Relaxed structures: amorphous Si95Al5 oxynitride with 16% N

A learned potential made each cell by melting and quenching, and DFT then relaxed it at 0 K.

A cell of the glass, with its volume free (Al2N10O54Si33), relaxed in r2SCAN+rVV10:
99
Lattice="11.407 0 0 0 11.407 0 0 0 11.407" pbc="T T T"
N 9.985 1.976 0.056
O 1.181 6.72 0.06
O 4.983 7.572 0.145
Si 5.368 5.99 0.172
Si 8.061 4.763 0.404
O 6.952 5.916 0.369
Si 8.306 1.862 0.618
O 7.467 3.271 0.581
Si 9.82 8.096 0.561
Si 5.351 9.032 0.736
N 11.353 4.406 0.844
Si 11.288 2.59 1.133
O 8.357 8.199 1.223
O 4.178 9.975 1.155
N 1.239 1.623 1.361
O 4.662 5.141 1.368
Si 1.076 7.566 1.48
O 1.707 9.012 1.451
O 8.947 5.146 1.7
O 10.892 7.891 1.744
O 8.278 1.453 2.178
Si 10.355 4.567 2.27
O 6.093 8.538 2.283
Al 2.922 9.821 2.321
N 10.472 2.904 2.617
Si 7.802 8.693 2.633
Si 2.124 1.482 2.711
O 1.565 6.552 2.662
Si 4.931 4.561 2.844
O 7.964 10.172 3.138
O 4.891 2.944 3.202
N 2.965 0.102 3.254
O 6.411 4.996 3.348
Si 9.185 2.116 3.384
O 3.572 8.514 3.387
O 10.753 5.498 3.523
O 2.21 2.75 3.723
Si 5.103 8.666 3.736
O 3.712 5.045 3.797
O 8.132 7.598 3.779
Si 0.762 6.106 4.001
O 8.505 3.448 4.056
O 5.332 10.217 4.06
O 10.253 9.488 4.163
O 9.465 0.939 4.411
Al 8.999 10.683 4.469
Si 4.166 11.248 4.485
Si 2.731 4.022 4.631
Si 7.271 4.307 4.583
Si 5.023 2.604 4.82
O 5.812 7.709 4.819
O 0.511 7.414 4.883
O 5.077 1.045 4.983
O 1.487 4.991 4.957
Si 7.358 7.23 5.147
Si 11.333 8.882 5.116
O 1.168 9.954 5.126
O 6.373 3.226 5.383
N 7.536 5.594 5.613
N 3.734 3.238 5.82
O 3.561 10.661 5.889
O 8.514 10.265 6.109
Si 2.1 10.333 6.374
N 8.024 7.696 6.687
N 10.699 8.766 6.768
Si 8.955 9.063 7.05
Si 7.864 6.054 7.234
O 1.439 0.096 7.308
O 1.979 8.992 7.377
Si 4.129 3.327 7.504
O 9.148 5.307 7.879
Si 0.459 9.038 7.891
O 3.805 4.896 7.961
O 5.694 3.491 8.093
O 6.542 5.975 8.201
O 3.64 2.046 8.421
Si 5.326 5.008 8.649
O 9.016 9.272 8.677
O 9.903 2.891 8.838
Si 1.283 0.053 8.954
O 5.532 0.04 9.062
Si 9.766 4.487 9.136
N 0.242 10.032 9.198
O 9.546 0.271 9.449
Si 4.121 0.852 9.447
O 0.496 1.328 9.538
O 2.777 11.327 9.549
O 11.236 5.075 9.582
Si 9.957 10.138 9.673
Si 10.317 1.656 9.818
O 4.99 5.275 10.196
O 8.746 4.685 10.357
Si 6.068 0.121 10.651
O 4.724 1.077 10.988
O 10.077 6.788 11.043
O 7.439 0.853 11.085
Si 11.36 5.688 11.102
O 9.916 9.496 11.14
O 6.279 9.984 11.212

A cell of the glass, with its volume free (Al2N10O54Si33), relaxed in r2SCAN+rVV10:
99
Lattice="11.257 0 0 0 11.257 0 0 0 11.257" pbc="T T T"
O 4.677 0.959 0.136
Si 5.094 2.516 0.149
Si 7.774 7.508 0.157
Si 2.608 9.822 0.179
O 3.077 5.768 0.524
Si 2.045 6.963 0.539
Si 10.775 9.941 0.566
O 3.797 3.276 0.737
O 8.287 4.631 0.719
O 1.115 10.132 0.768
O 6.385 2.605 1.124
O 3.857 9.963 1.215
O 10.383 8.539 1.377
O 9.951 11.093 1.367
Si 4.575 0.136 1.528
Si 3.15 4.475 1.536
Si 11.071 7.119 1.579
O 7.828 7.005 1.726
O 1.572 4.224 1.873
O 1.383 7.23 2.03
Si 8.57 5.548 2.062
O 6.068 0.209 2.189
O 10.166 5.98 2.188
Si 6.659 1.73 2.511
O 3.577 0.864 2.591
O 10.389 3.359 2.717
N 8.344 1.586 2.848
Si 9.329 0.168 2.851
N 4.099 4.821 2.911
Si 0.703 3.496 3.014
O 1.225 1.981 3.168
O 8.2 4.504 3.266
O 8.81 9.979 3.411
Si 9.008 3.058 3.563
N 5.948 2.525 3.793
O 4.491 7.552 3.773
Si 5.211 3.917 3.92
O 6.538 9.075 3.863
Si 3.254 0.22 4.044
O 10.455 0.491 3.972
Si 4.048 6.045 4.128
O 4.159 10.162 4.108
O 8.517 7.246 4.171
Si 8.071 8.797 4.185
O 1.702 10.983 4.236
Si 0.674 0.971 4.319
O 0.957 4.253 4.437
Si 5.069 8.911 4.457
O 2.64 6.141 4.897
O 9.273 2.876 5.132
N 5.17 5.129 5.091
O 3.425 1.342 5.193
N 0.723 1.849 5.832
Si 1.121 3.629 5.912
Al 8.433 6.855 5.899
O 8.302 8.819 5.899
O 5.199 8.888 6.07
Si 2.599 6.669 6.427
O 2.537 8.303 6.44
Si 2.523 1.664 6.539
Al 10.215 2.499 6.538
O 2.573 3.356 6.58
O 9.872 6.261 6.561
O 6.959 6.41 6.648
Si 5.542 5.65 6.703
O 11.118 4.039 6.875
O 7.937 11.19 7.017
O 1.357 5.895 7.068
Si 4.056 8.423 7.121
N 4.194 6.664 7.166
Si 8.636 9.753 7.19
O 10.234 9.858 7.414
O 5.65 4.335 7.646
Si 11.047 5.87 7.582
N 2.788 0.75 7.809
O 9.514 1.798 7.922
Si 8.141 1.038 8.224
O 6.908 2.065 8.194
O 3.921 9.47 8.317
N 11.087 7.513 8.613
O 8.101 9.052 8.566
O 1.298 9.813 8.561
Si 2.725 10.611 8.621
Si 11.099 9.206 8.668
Si 6.389 3.472 8.767
O 10.75 5.16 9.076
O 7.674 4.311 9.357
O 8.138 0.169 9.636
Si 10.581 6.567 9.884
Si 8.529 9.869 9.931
O 5.381 3.177 9.981
N 10.249 9.724 10.186
O 2.882 10.796 10.228
Si 7.908 5.335 10.552
N 9.056 6.67 10.56
O 6.674 6.449 10.762
O 2.581 8.233 11.021
O 0.414 6.622 11.247
O 7.723 9.108 11.158

A cell of the glass, with its volume free (AlN11O55Si35), relaxed in r2SCAN+rVV10:
102
Lattice="11.3322 0 0 0 11.3322 0 0 0 11.3322" pbc="T T T"
Si 10.67 3.081 0.174
O 2.143 1.756 0.305
O 0.031 4.474 0.479
Si 3.24 2.941 0.635
O 2.75 4.491 0.586
Al 11.057 6.148 0.758
Si 4.056 10.231 0.847
O 8.728 4.913 1.084
O 5.236 9.095 1.098
N 2.572 9.593 1.097
N 1.369 6.873 1.209
O 4.066 6.746 1.296
O 10.302 2.321 1.543
Si 2.726 5.842 1.484
Si 1.491 8.54 1.546
O 4.507 0.115 1.816
O 3.783 2.61 2.124
Si 4.987 7.831 2.07
O 9.919 6.609 2.392
O 6.362 7.07 2.509
Si 9.082 5.137 2.637
N 0.211 8.916 2.579
Si 4.001 1.195 2.896
O 2.779 5.315 3.012
Si 10.498 2.615 3.205
O 10.253 4.252 3.235
Si 10.8 7.594 3.404
O 7.738 5.111 3.492
O 4.325 8.264 3.518
O 9.879 11.044 3.495
O 2.721 0.615 3.662
Si 6.537 6.141 3.833
O 9.102 2.127 3.943
Si 10.96 9.943 3.893
O 5.168 1.396 4.012
N 0.471 2.062 3.988
O 0.507 6.611 4.11
O 7.484 0.133 4.279
O 5.13 5.45 4.279
Si 3.517 5.217 4.42
Si 8.984 0.629 4.498
O 10.102 8.605 4.475
Si 1.445 0.943 4.639
Si 6.035 0.359 4.88
Si 4.47 8.926 4.999
O 5.42 10.215 4.96
N 0.759 10.629 4.97
O 3.211 3.765 5.056
O 7.159 6.985 5.067
O 2.776 6.303 5.404
O 3.068 9.464 5.494
Si 1.197 6.656 5.566
O 9.374 0.409 6.073
O 5.007 7.874 6.118
Si 1.593 9.616 6.078
N 2.214 1.445 6.208
O 0.992 8.118 6.244
O 6.196 1.009 6.38
Si 2.886 3.025 6.441
O 0.378 5.57 6.416
Si 6.493 7.348 6.49
O 4.331 2.754 7.154
O 7.286 8.542 7.203
O 2.065 3.95 7.498
O 6.514 6.058 7.468
Si 2.454 0.541 7.627
Si 5.259 1.534 7.559
N 1.724 10.36 7.631
Si 9.329 0.216 7.676
Si 0.713 4.784 7.779
O 4.134 0.202 7.89
O 8.188 3.988 8.021
O 10.84 3.785 8.143
O 10.534 10.642 8.235
O 8.038 10.771 8.222
O 9.333 1.661 8.39
O 9.714 7.011 8.387
Si 6.996 4.991 8.572
Si 7.328 9.381 8.574
Si 9.448 3.218 8.676
O 2.119 1.438 8.94
O 0.837 5.921 8.946
Si 0.574 10.1 8.877
O 5.744 4.058 8.968
O 5.846 9.851 9.048
N 5.824 1.393 9.16
O 0.545 8.532 9.203
Si 11.108 7.118 9.283
Si 5.052 11.199 9.394
O 7.963 8.452 9.742
Si 8.792 7.039 9.804
N 7.728 5.692 9.985
Si 5.748 2.875 10.143
O 0.926 10.951 10.229
Si 1.341 1.192 10.354
O 11.329 2.086 10.415
O 9.392 3.529 10.377
O 4.152 10.91 10.663
O 4.26 2.774 10.753
N 10.22 7.003 10.761
Si 7.967 4.362 11.099
N 6.882 3.191 11.274

A cell of the glass, with its volume free (Al2N10O54Si33), relaxed in r2SCAN+rVV10:
99
Lattice="11.2282 0 0 0 11.2282 0 0 0 11.2282" pbc="T T T"
O 9.085 1.659 0.121
O 6.478 10.849 0.142
O 6.695 3.2 0.414
O 9.586 7.402 0.373
Si 2.711 10.55 0.382
Si 10.382 0.857 0.53
N 8.643 4.918 0.653
Si 6.923 4.742 0.82
Si 4.455 8.189 0.763
O 1.483 9.585 0.788
Si 4.133 1.722 0.997
N 4.174 9.786 1.031
N 2.646 0.858 1.092
O 0.039 4.544 1.276
O 10.211 10.609 1.251
Si 5.631 10.667 1.525
O 0.051 1.713 1.578
O 5.591 7.571 1.644
O 3.92 3.072 1.895
Si 0.291 9.855 1.876
O 5.18 0.906 1.959
Si 9.813 4.704 1.951
Si 9.764 7.596 1.993
Si 1.394 1.142 2.26
O 6.437 5.27 2.308
O 11.114 8.397 2.406
O 8.578 8.554 2.491
O 9.763 6.152 2.737
O 6.427 9.957 2.687
O 0.988 10.911 2.917
O 9.458 3.504 2.989
Si 5.798 6.615 2.993
O 1.9 2.183 3.367
Si 3.33 2.924 3.439
O 4.258 6.564 3.518
Si 7.429 8.985 3.505
O 6.704 7.588 3.938
O 3.131 4.357 4.109
O 4.251 2.054 4.433
Si 9.334 3.025 4.531
O 9.115 1.386 4.699
O 6.509 0.938 4.798
Si 4.052 5.505 4.763
N 7.908 9.844 4.904
O 7.992 3.698 5.124
Si 7.965 0.37 5.248
N 5.71 5.292 5.187
O 10.565 3.582 5.41
Si 5.247 1.589 5.594
Si 6.681 4.138 5.884
N 3.542 5.969 6.302
O 5.515 9.574 6.313
O 5.853 2.852 6.416
Si 7.155 9.646 6.442
O 0.846 5.488 6.596
O 4.522 0.669 6.718
Si 10.837 4.445 6.78
Al 5.285 5.987 6.93
N 7.794 11.218 6.937
O 9.461 5.218 7.174
O 6.955 5.003 7.324
Si 2.337 5.309 7.271
Si 4.645 10.432 7.407
O 2.483 3.722 7.648
O 3.202 9.736 7.636
O 7.353 8.561 7.652
O 11.155 3.487 8.011
Si 8.337 4.994 8.309
O 9.847 0.867 8.427
O 1.338 1.486 8.418
O 0.655 10.288 8.361
Si 8.349 0.303 8.508
O 5.336 6.653 8.478
Si 1.373 3.1 8.728
O 2.545 6.013 8.715
Si 2.091 9.703 8.83
Si 0.158 0.514 8.895
N 5.611 10.44 8.879
O 8.326 3.634 9.132
Si 6.929 9.244 9.104
O 7.224 1.28 9.441
O 8.365 6.232 9.392
O 8.248 10.16 9.406
O 1.768 8.272 9.475
Si 5.563 6.817 10.022
Si 2.432 6.907 10.021
O 2.805 10.589 10.004
Si 5.886 0.438 10.081
O 10.685 5.438 10.144
O 6.509 8.163 10.23
N 1.477 3.528 10.305
O 0.09 0.487 10.496
Al 7.97 2.676 10.535
O 4.738 1.452 10.675
Si 9.32 6.045 10.722
N 4.008 7.294 10.689
O 6.148 5.617 10.901
Si 0.727 4.789 11.013
O 1.654 6.169 11.215

A cell of the glass, with its volume free (Al2N10O54Si33), relaxed in r2SCAN+rVV10:
99
Lattice="11.1462 0 0 0 11.1462 0 0 0 11.1462" pbc="T T T"
Si 3.777 4.967 0.21
Si 7.754 3.616 0.615
Si 5.715 9.671 0.626
O 9.365 3.643 0.723
N 11.055 7.254 0.911
O 9.329 9.399 0.911
O 2.429 4.572 1.018
N 0.723 2.427 1.106
O 7.037 4.849 1.326
N 4.63 6.068 1.274
O 7.213 2.342 1.465
O 4.804 8.681 1.475
O 6.671 10.506 1.644
Si 10.372 2.931 1.756
Si 10.343 8.437 1.86
Si 1.59 3.646 2.014
Si 4.021 7.431 2.083
O 2.44 7.743 2.152
Si 6.004 5.553 2.331
O 0.414 9.355 2.56
N 0.026 4.139 2.731
N 9.474 1.85 2.79
Si 7.752 2.144 2.966
O 7.092 6.618 2.989
O 9.421 7.846 3.066
O 2.621 3.304 3.187
Si 1.733 8.697 3.274
Si 6.868 10.581 3.258
O 5.218 4.937 3.569
O 6.925 0.981 3.666
O 4.479 7.473 3.697
Si 8.387 6.915 3.902
O 5.523 9.989 3.866
O 8.238 9.981 3.903
O 7.569 3.402 3.982
O 2.962 9.545 4.02
O 0.723 1.65 4.209
Si 10.58 4.562 4.247
Si 10.309 1.679 4.263
O 9.442 5.685 4.313
Si 4.45 8.96 4.433
O 1.163 7.849 4.52
Al 1.867 2.839 4.639
O 9.824 3.216 5.027
Al 4.533 5.354 5.111
O 0.826 4.42 5.18
O 9.827 0.555 5.278
N 7.775 7.803 5.284
Si 8.658 9.283 5.34
Si 8.093 3.415 5.547
O 2.926 5.802 5.676
O 10.216 8.881 5.668
Si 0.447 8.081 5.942
O 5.047 8.662 5.923
O 2.748 2.5 6.002
N 5.092 3.937 6.113
O 7.876 1.943 6.223
Si 1.525 5.433 6.345
Si 6.397 7.788 6.337
O 5.721 6.294 6.362
N 7.859 4.655 6.548
O 0.348 6.55 6.477
Si 8.838 0.71 6.553
N 8.134 10.316 6.621
Si 4.125 2.761 6.748
O 4.979 1.372 6.849
Si 6.28 4.769 6.989
O 1.373 8.815 7.08
O 1.568 4.692 7.769
O 6.94 8.309 7.799
O 9.68 0.982 7.905
Si 7.461 9.841 8.12
Si 5.164 0.805 8.336
O 3.66 3.177 8.291
O 6.14 10.69 8.423
O 5.89 4.693 8.575
Si 1.18 8.988 8.685
O 3.677 0.355 8.771
O 0.094 10.153 8.871
Si 2.434 3.993 8.951
Si 10.037 0.041 9.176
O 5.78 1.957 9.279
O 0.535 7.593 9.292
N 8.61 10.204 9.434
O 2.493 9.346 9.569
O 1.503 2.896 9.728
Si 5.884 3.514 9.683
O 3.044 5.21 9.885
O 9.133 7.675 10.094
Si 3.207 10.731 10.091
O 7.415 3.566 10.223
O 10.686 1.045 10.293
Si 10.67 7.405 10.521
Si 0.991 1.708 10.733
Si 8.451 9.064 10.714
O 2.113 0.518 10.847
O 4.868 3.819 10.939
O 6.839 8.872 10.885
O 4.584 10.494 10.941

A cell of the glass, with its volume free (AlN11O55Si35), relaxed in r2SCAN+rVV10:
102
Lattice="11.4283 0 0 0 11.4283 0 0 0 11.4283" pbc="T T T"
O 8.185 4.996 0.03
Si 9.616 8.876 0.05
O 9.012 2.448 0.105
Si 11.24 6.068 0.101
Si 1.706 10.217 0.054
O 3.225 10.748 0.109
O 0.7 0.048 0.425
O 5.842 4.099 0.511
Si 4.605 10.031 0.517
O 10.633 4.637 0.608
O 6.016 6.642 0.619
N 10.431 7.484 0.558
Si 6.9 5.32 0.983
N 1.199 6.38 1.066
O 4.242 8.558 1.075
Si 2.512 5.334 1.237
N 9.817 10.107 1.256
Al 8.494 11.31 1.348
N 1.066 9.285 1.365
Si 0.37 7.772 1.637
Si 11.386 10.599 1.634
Si 4.885 7.214 1.66
O 5.122 11.03 1.722
O 3.743 6.111 1.947
O 2.154 3.97 2.037
O 3.144 1.476 2.244
O 8.279 1.054 2.53
O 7.258 5.594 2.591
Si 4.014 0.202 2.756
Si 2.394 2.723 3.008
O 5.601 7.543 3.08
O 11.124 7.614 3.07
O 3.046 10.338 3.125
O 0.04 11.26 3.099
O 0.981 2.188 3.617
Si 6.938 6.834 3.687
O 8.086 7.985 3.793
O 4.72 0.676 4.127
Si 8.529 0.812 4.089
Si 0.041 1.014 4.207
O 8.63 10.604 4.227
O 3.305 3.228 4.26
O 9.959 1.473 4.516
Si 2.516 9.657 4.493
Si 0.048 7.752 4.637
N 1.521 8.486 4.806
Si 8.718 9.097 4.828
O 7.315 1.546 4.878
O 11.411 6.206 5.199
O 6.634 6.363 5.223
O 10.215 8.631 5.225
O 0.632 0.405 5.597
Si 4.231 0.439 5.653
N 3.134 10.564 5.747
Si 2.867 3.188 5.83
O 1.422 3.927 5.91
O 7.799 9.211 6.157
N 3.019 1.54 6.324
Si 0.746 5.357 6.332
Si 6.795 1.346 6.398
Si 1.955 0.186 6.496
O 5.59 0.249 6.489
O 4.405 6.921 6.551
O 3.904 4.037 6.736
Si 5.964 6.522 6.706
O 1.886 6.332 6.886
O 6.128 2.654 7.048
O 8.117 0.787 7.078
O 11.127 4.973 7.511
O 6.119 5.143 7.53
Si 3.157 6.99 7.577
Si 5.213 3.818 7.674
O 6.586 7.619 7.73
Si 7.736 8.73 7.701
O 10.016 10.514 7.742
O 1.652 10.958 7.938
O 2.947 8.544 7.983
O 0.358 8.621 7.989
O 9.168 8.022 8.077
Si 8.725 11.342 8.265
Si 10.33 9.081 8.478
Si 1.689 9.411 8.474
N 7.578 10.105 8.765
O 3.38 6.134 8.943
Si 0.039 4.668 9.048
O 1.601 4.073 9.121
N 4.532 3.76 9.316
O 9.139 0.982 9.386
Si 3.061 4.691 9.614
O 10.158 3.888 9.665
N 6.827 2.406 9.887
O 0.117 6.03 9.937
O 10.285 9.364 10.068
O 1.628 9.467 10.074
Si 7.191 10.068 10.447
Si 8.08 1.525 10.509
Si 5.73 3.388 10.478
O 5.601 9.839 10.706
Si 9.452 3.956 11.158
O 3.002 4.826 11.208
O 7.995 8.823 11.194
N 7.602 0.072 11.264
